Relaxed structures: Pnma CaMnO3(010) on Pm-3m SrMnO3(100)

1 cell of CaMnO3(010) on 1 of SrMnO3(100), with [100] along [011]; the film is strained by +2.2% and +1.5% in the plane and −1.3% along its normal. The learned potential PET-MAD placed the film on the substrate, for up to three pairs of terminations. DFT then relaxed up to 6 Å on each side of the interface, with the rest of the substrate held and the rest of the film rigid, and the same atoms of each slab alone.

The interface (12 Ca, 24 Mn, 72 O and 12 Sr atoms), relaxed in r2SCAN+rVV10:
120
Lattice="5.358 0 0 0 5.358 0 0 0 57.6" pbc="T T F"
O 2.679 2.677 7.146
O 0.002 5.356 7.146
Sr 2.681 0.001 7.281
Sr 0.004 2.681 7.281
Mn 2.68 2.678 9.019
Mn 0.001 5.357 9.019
O 1.341 1.337 9.055
O 4.02 1.339 9.054
O 1.339 4.015 9.055
O 4.018 4.019 9.055
O 5.357 0 10.947
O 2.679 2.679 10.947
Sr 2.678 0.001 10.965
Sr 5.357 2.68 10.964
Mn 0 0 12.85
O 1.339 1.339 12.85
O 4.019 1.339 12.85
Mn 2.679 2.679 12.85
O 1.339 4.019 12.85
O 4.019 4.019 12.85
O 0 0 14.744
Sr 2.679 0 14.744
Sr 0 2.679 14.744
O 2.679 2.679 14.744
Mn 0 0 16.638
O 1.339 1.339 16.638
O 4.019 1.339 16.638
Mn 2.679 2.679 16.638
O 1.339 4.019 16.638
O 4.019 4.019 16.638
O 0 0 18.532
Sr 2.679 0 18.532
Sr 0 2.679 18.532
O 2.679 2.679 18.532
Mn 0 0 20.427
O 1.339 1.339 20.427
O 4.019 1.339 20.427
Mn 2.679 2.679 20.427
O 1.339 4.019 20.427
O 4.019 4.019 20.427
O 0 0 22.321
Sr 2.679 0 22.321
Sr 0 2.679 22.321
O 2.679 2.679 22.321
Mn -0.001 0.012 24.222
O 4.006 1.327 24.175
O 1.327 1.352 24.173
Mn 2.678 2.667 24.223
O 1.348 4.028 24.262
O 4.027 4.01 24.263
O 0.009 0.128 26.118
O 2.682 2.548 26.12
Sr 5.343 2.684 26.095
Sr 2.664 5.356 26.095
O 1.256 3.922 27.871
O 3.934 4.113 27.86
Mn 2.705 2.706 28.025
Mn 0.028 5.345 28.02
O 1.447 1.234 28.212
O 4.13 1.44 28.207
Ca 2.836 0.012 29.819
Ca 0.152 2.667 29.82
O 2.636 3.009 29.857
O 5.293 5.005 29.859
O 1.528 1.146 31.407
O 4.211 1.529 31.413
Mn 5.355 0.02 31.686
Mn 2.672 2.673 31.688
O 1.157 3.827 31.94
O 3.835 4.208 31.947
O 0.072 0.38 33.515
O 2.743 2.295 33.508
Ca 5.165 2.717 33.506
Ca 2.488 5.321 33.506
O 1.175 3.843 35.063
O 3.853 4.185 35.056
Mn 5.357 0.001 35.334
Mn 2.677 2.68 35.334
O 1.501 1.177 35.615
O 4.176 1.515 35.607
Ca 2.852 0.05 37.162
Ca 0.177 2.667 37.162
O 2.613 3.08 37.162
O 5.276 4.984 37.162
O 1.501 1.176 38.711
O 4.176 1.515 38.718
Mn 5.357 0 38.99
Mn 2.678 2.681 38.99
O 1.177 3.843 39.261
O 3.853 4.186 39.27
O 0.08 0.377 40.818
O 2.741 2.281 40.818
Ca 5.178 2.691 40.817
Ca 2.504 5.313 40.818
O 1.175 3.843 42.374
O 3.853 4.185 42.367
Mn 5.357 0.001 42.645
Mn 2.677 2.68 42.646
O 1.501 1.177 42.926
O 4.176 1.515 42.918
Ca 2.852 0.05 44.474
Ca 0.177 2.667 44.473
O 2.613 3.08 44.473
O 5.276 4.984 44.473
O 1.482 1.18 45.948
O 4.164 1.53 45.951
Mn 5.341 0.091 46.301
Mn 2.663 2.619 46.298
O 1.221 3.841 46.645
O 3.898 4.228 46.651
O 0.195 0.613 48.118
O 2.872 2.098 48.117
Ca 5.117 2.982 48.267
Ca 2.439 5.088 48.267
O 1.409 3.607 49.795
O 4.089 4.46 49.794
Mn 5.127 0.438 49.898
Mn 2.449 2.273 49.898
O 1.425 0.873 50.417
O 4.105 1.84 50.419

The strained slab of Pnma CaMnO3(010) alone (12 Ca, 12 Mn and 36 O atoms), relaxed in r2SCAN+rVV10:
60
Lattice="5.358 0 0 0 5.358 0 0 0 34.56" pbc="T T F"
O 2.609 2.965 6.98
O 5.287 5.073 6.98
Ca 0.201 2.767 7.209
Ca 2.88 5.269 7.209
O 1.534 1.146 8.571
O 4.214 1.534 8.573
Mn 0.01 0.006 8.798
Mn 2.689 2.673 8.799
O 1.15 3.827 9.073
O 3.83 4.212 9.073
O 0.074 0.369 10.678
O 2.747 2.311 10.675
Ca 5.165 2.703 10.705
Ca 2.488 5.336 10.704
O 1.178 3.844 12.225
O 3.856 4.187 12.218
Mn 0.002 0.002 12.496
Mn 2.68 2.682 12.497
O 1.504 1.179 12.777
O 4.178 1.517 12.769
Ca 2.854 0.052 14.324
Ca 0.179 2.668 14.324
O 2.615 3.082 14.324
O 5.279 4.985 14.324
O 1.504 1.178 15.873
O 4.179 1.517 15.88
Mn 0.002 0.002 16.152
Mn 2.681 2.682 16.152
O 1.18 3.845 16.424
O 3.856 4.188 16.432
O 0.083 0.378 17.98
O 2.744 2.283 17.98
Ca 5.181 2.693 17.979
Ca 2.506 5.315 17.98
O 1.178 3.844 19.536
O 3.856 4.187 19.529
Mn 0.002 0.002 19.807
Mn 2.68 2.682 19.808
O 1.504 1.179 20.088
O 4.178 1.517 20.08
Ca 2.854 0.052 21.636
Ca 0.179 2.668 21.635
O 2.615 3.082 21.636
O 5.279 4.985 21.635
O 1.484 1.182 23.11
O 4.166 1.531 23.113
Mn 5.343 0.093 23.463
Mn 2.666 2.62 23.46
O 1.223 3.843 23.807
O 3.901 4.23 23.813
O 0.198 0.615 25.28
O 2.875 2.1 25.279
Ca 5.12 2.983 25.429
Ca 2.441 5.09 25.429
O 1.412 3.609 26.957
O 4.092 4.462 26.956
Mn 5.13 0.439 27.06
Mn 2.452 2.275 27.06
O 1.428 0.874 27.579
O 4.108 1.842 27.582

The interface (12 Ca, 24 Mn, 72 O and 12 Sr atoms), relaxed in r2SCAN+rVV10:
120
Lattice="5.358 0 0 0 5.358 0 0 0 56" pbc="T T F"
O 1.342 1.335 6.523
O 4.02 1.34 6.523
O 1.341 4.014 6.523
O 4.022 4.018 6.522
Mn 2.681 2.678 6.59
Mn 0.002 5.356 6.59
Sr 2.68 0.001 8.366
Sr 0.002 2.678 8.366
O 2.679 2.678 8.44
O 0.001 5.356 8.44
O 1.342 1.337 10.336
O 4.02 1.339 10.335
Mn 2.679 2.678 10.34
O 1.337 4.015 10.336
O 4.017 4.02 10.336
Mn 0.001 5.356 10.341
O 0 0 12.237
Sr 2.679 0 12.237
Sr 0 2.679 12.237
O 2.679 2.679 12.237
Mn 0 0 14.132
O 1.339 1.339 14.132
O 4.019 1.339 14.132
Mn 2.679 2.679 14.132
O 1.339 4.019 14.132
O 4.019 4.019 14.132
O 0 0 16.026
Sr 2.679 0 16.026
Sr 0 2.679 16.026
O 2.679 2.679 16.026
Mn 0 0 17.92
O 1.339 1.339 17.92
O 4.019 1.339 17.92
Mn 2.679 2.679 17.92
O 1.339 4.019 17.92
O 4.019 4.019 17.92
O 0 0 19.815
Sr 2.679 0 19.815
Sr 0 2.679 19.815
O 2.679 2.679 19.815
Mn 0 0 21.709
O 1.339 1.339 21.709
O 4.019 1.339 21.709
Mn 2.679 2.679 21.709
O 1.339 4.019 21.709
O 4.019 4.019 21.709
O -0.001 0.038 23.602
Sr 2.677 0.004 23.603
O 2.678 2.641 23.605
Sr 5.356 2.677 23.603
O 1.326 4.008 25.442
O 4.005 4.032 25.44
Mn 2.676 2.694 25.513
Mn 5.356 5.352 25.505
O 1.345 1.332 25.563
O 4.025 1.348 25.561
Sr 2.659 0.003 27.38
Sr 5.337 2.68 27.379
O 2.685 2.822 27.404
O 0.002 5.207 27.405
O 3.914 1.228 29.139
O 1.233 1.454 29.136
Mn 0.03 0.03 29.314
Mn 2.709 2.66 29.312
O 4.137 3.905 29.511
O 1.458 4.136 29.509
O 5.309 0.342 31.142
O 2.625 2.341 31.138
Ca 0.157 2.703 31.106
Ca 2.834 5.339 31.107
O 4.202 3.831 32.688
O 1.524 4.21 32.696
Mn 2.67 2.691 32.967
Mn 5.347 5.351 32.969
O 3.832 1.153 33.225
O 1.155 1.531 33.228
Ca 2.486 0.027 34.787
Ca 5.17 2.649 34.788
O 2.746 3.071 34.788
O 0.049 4.975 34.787
O 3.841 1.178 36.344
O 1.161 1.521 36.337
Mn 5.344 0.016 36.615
Mn 2.665 2.694 36.615
O 4.168 3.871 36.895
O 1.484 4.209 36.887
Ca 2.843 0.003 38.443
O 5.279 0.416 38.443
O 2.584 2.319 38.443
Ca 0.16 2.744 38.443
O 4.168 3.87 39.992
O 1.484 4.209 39.998
Mn 5.344 0.016 40.271
Mn 2.665 2.694 40.271
O 3.843 1.179 40.542
O 1.161 1.522 40.551
Ca 2.486 0.027 42.098
Ca 5.17 2.649 42.099
O 2.746 3.071 42.099
O 0.049 4.975 42.099
O 1.161 1.521 43.648
O 3.841 1.178 43.655
Mn 5.344 0.016 43.926
Mn 2.665 2.694 43.926
O 4.168 3.871 44.207
O 1.484 4.209 44.199
Ca 0.163 2.721 45.745
Ca 2.843 5.351 45.743
O 5.271 0.393 45.763
O 2.586 2.324 45.758
O 4.183 3.851 47.338
O 1.504 4.221 47.34
Mn 5.333 0.029 47.623
Mn 2.653 2.687 47.624
O 3.815 1.169 47.828
O 1.137 1.549 47.832
Ca 5.152 2.788 49.254
Ca 2.474 5.286 49.253
O 2.731 2.972 49.444
O 0.049 5.102 49.443

The strained slab of Pnma CaMnO3(010) alone (12 Ca, 12 Mn and 36 O atoms), relaxed in r2SCAN+rVV10:
60
Lattice="5.358 0 0 0 5.358 0 0 0 34.56" pbc="T T F"
O 3.86 1.187 7.221
O 1.181 1.501 7.22
Mn 0.144 0.114 7.559
Mn 2.823 2.574 7.559
O 4.085 3.854 7.683
O 1.406 4.192 7.683
Ca 0.202 2.77 9.156
Ca 2.881 5.276 9.158
O 5.267 0.426 9.295
O 2.585 2.262 9.295
O 4.199 3.835 10.803
O 1.52 4.21 10.81
Mn 0.018 0.007 11.121
Mn 2.699 2.681 11.12
O 3.85 1.165 11.399
O 1.173 1.522 11.401
Ca 2.501 0.029 12.925
Ca 5.185 2.651 12.925
O 2.762 3.073 12.925
O 0.065 4.977 12.925
O 3.857 1.18 14.482
O 1.176 1.523 14.475
Mn 0.001 0.018 14.753
Mn 2.68 2.696 14.753
O 4.183 3.873 15.033
O 1.499 4.211 15.025
Ca 2.858 0.005 16.581
O 5.294 0.418 16.581
O 2.6 2.322 16.581
Ca 0.175 2.746 16.581
O 4.183 3.872 18.129
O 1.5 4.211 18.136
Mn 0.001 0.019 18.409
Mn 2.68 2.696 18.409
O 3.858 1.181 18.68
O 1.177 1.524 18.689
Ca 2.501 0.029 20.236
Ca 5.185 2.651 20.237
O 2.762 3.073 20.237
O 0.065 4.977 20.236
O 3.857 1.18 21.793
O 1.176 1.523 21.786
Mn 0.001 0.018 22.064
Mn 2.68 2.696 22.064
O 4.183 3.873 22.345
O 1.499 4.211 22.337
O 5.287 0.395 23.9
O 2.601 2.326 23.896
Ca 0.179 2.723 23.883
Ca 2.858 5.354 23.881
O 4.198 3.853 25.476
O 1.52 4.223 25.478
Mn 5.348 0.031 25.761
Mn 2.668 2.689 25.762
O 3.831 1.171 25.966
O 1.152 1.551 25.97
Ca 5.167 2.791 27.392
Ca 2.49 5.289 27.391
O 2.746 2.974 27.582
O 0.064 5.104 27.581

The interface (12 Ca, 24 Mn, 72 O and 12 Sr atoms), relaxed in r2SCAN+rVV10:
120
Lattice="5.358 0 0 0 5.358 0 0 0 57.6" pbc="T T F"
O 2.679 2.677 7.207
O 0.002 5.356 7.207
Sr 2.681 0.001 7.342
Sr 0.004 2.681 7.342
O 1.341 1.337 9.116
O 4.02 1.339 9.115
Mn 2.68 2.678 9.08
O 1.339 4.015 9.116
O 4.018 4.019 9.116
Mn 0.001 5.357 9.08
Sr 2.678 0.001 11.026
O 5.357 0 11.008
O 2.679 2.679 11.008
Sr 5.357 2.68 11.025
Mn 0 0 12.91
O 1.339 1.339 12.91
O 4.019 1.339 12.91
Mn 2.679 2.679 12.91
O 1.339 4.019 12.91
O 4.019 4.019 12.91
O 0 0 14.805
Sr 2.679 0 14.805
Sr 0 2.679 14.805
O 2.679 2.679 14.805
Mn 0 0 16.699
O 1.339 1.339 16.699
O 4.019 1.339 16.699
Mn 2.679 2.679 16.699
O 1.339 4.019 16.699
O 4.019 4.019 16.699
O 0 0 18.593
Sr 2.679 0 18.593
Sr 0 2.679 18.593
O 2.679 2.679 18.593
Mn 0 0 20.488
O 1.339 1.339 20.488
O 4.019 1.339 20.488
Mn 2.679 2.679 20.488
O 1.339 4.019 20.488
O 4.019 4.019 20.488
O 0 0 22.382
Sr 2.679 0 22.382
Sr 0 2.679 22.382
O 2.679 2.679 22.382
Mn 5.353 0.006 24.272
O 1.333 1.345 24.287
O 4.014 1.334 24.261
Mn 2.674 2.684 24.27
O 1.344 4.024 24.266
O 4.022 4.017 24.289
Sr 2.671 0.01 26.189
O 2.689 2.665 26.151
Sr 5.346 2.691 26.175
O 0.008 5.356 26.173
O 4.059 1.347 27.911
O 1.334 3.983 27.892
Mn 2.631 2.723 28.025
Mn 5.314 0.047 28.056
O 1.407 1.268 28.232
O 4.012 4.034 28.226
O 2.653 2.708 29.896
O 5.349 0.02 30.001
Mn 1.432 1.268 30.146
Mn 4.089 3.917 30.135
O 0.011 2.705 30.234
O 2.695 0.031 30.458
Ca 4.156 1.309 31.903
Ca 1.444 3.945 31.882
O 1.306 1.578 31.962
O 3.892 3.696 31.966
O 0.186 5.115 33.48
O 2.884 0.195 33.567
Mn 1.318 1.264 33.786
Mn 3.971 3.986 33.792
O 5.137 2.44 34.017
O 2.454 2.856 34.029
O 1.365 0.909 35.609
Ca 3.802 1.319 35.608
Ca 1.128 3.941 35.609
O 4.062 4.363 35.609
O 5.157 2.47 37.165
O 2.477 2.813 37.158
Mn 1.301 1.308 37.437
Mn 3.981 3.987 37.436
O 2.8 0.143 37.709
O 0.126 5.163 37.717
Ca 4.159 1.295 39.264
O 1.237 1.708 39.264
O 3.9 3.612 39.264
Ca 1.476 4.036 39.265
O 2.8 0.143 40.82
O 0.125 5.162 40.813
Mn 1.302 1.309 41.092
Mn 3.981 3.986 41.092
O 5.159 2.471 41.364
O 2.477 2.814 41.372
O 1.365 0.909 42.92
Ca 3.802 1.319 42.919
Ca 1.128 3.941 42.92
O 4.062 4.363 42.92
O 5.157 2.47 44.477
O 2.477 2.813 44.469
Mn 1.301 1.308 44.748
Mn 3.981 3.987 44.748
O 2.8 0.143 45.02
O 0.126 5.163 45.028
Ca 4.159 1.286 46.564
O 1.229 1.685 46.584
O 3.901 3.616 46.58
Ca 1.479 4.013 46.566
O 2.82 0.155 48.161
O 0.141 5.144 48.16
Mn 1.29 1.321 48.444
Mn 3.969 3.979 48.446
O 5.131 2.462 48.649
O 2.453 2.841 48.654
Ca 3.79 1.221 50.075
Ca 1.11 4.081 50.076
O 1.365 1.036 50.264
O 4.046 4.264 50.266
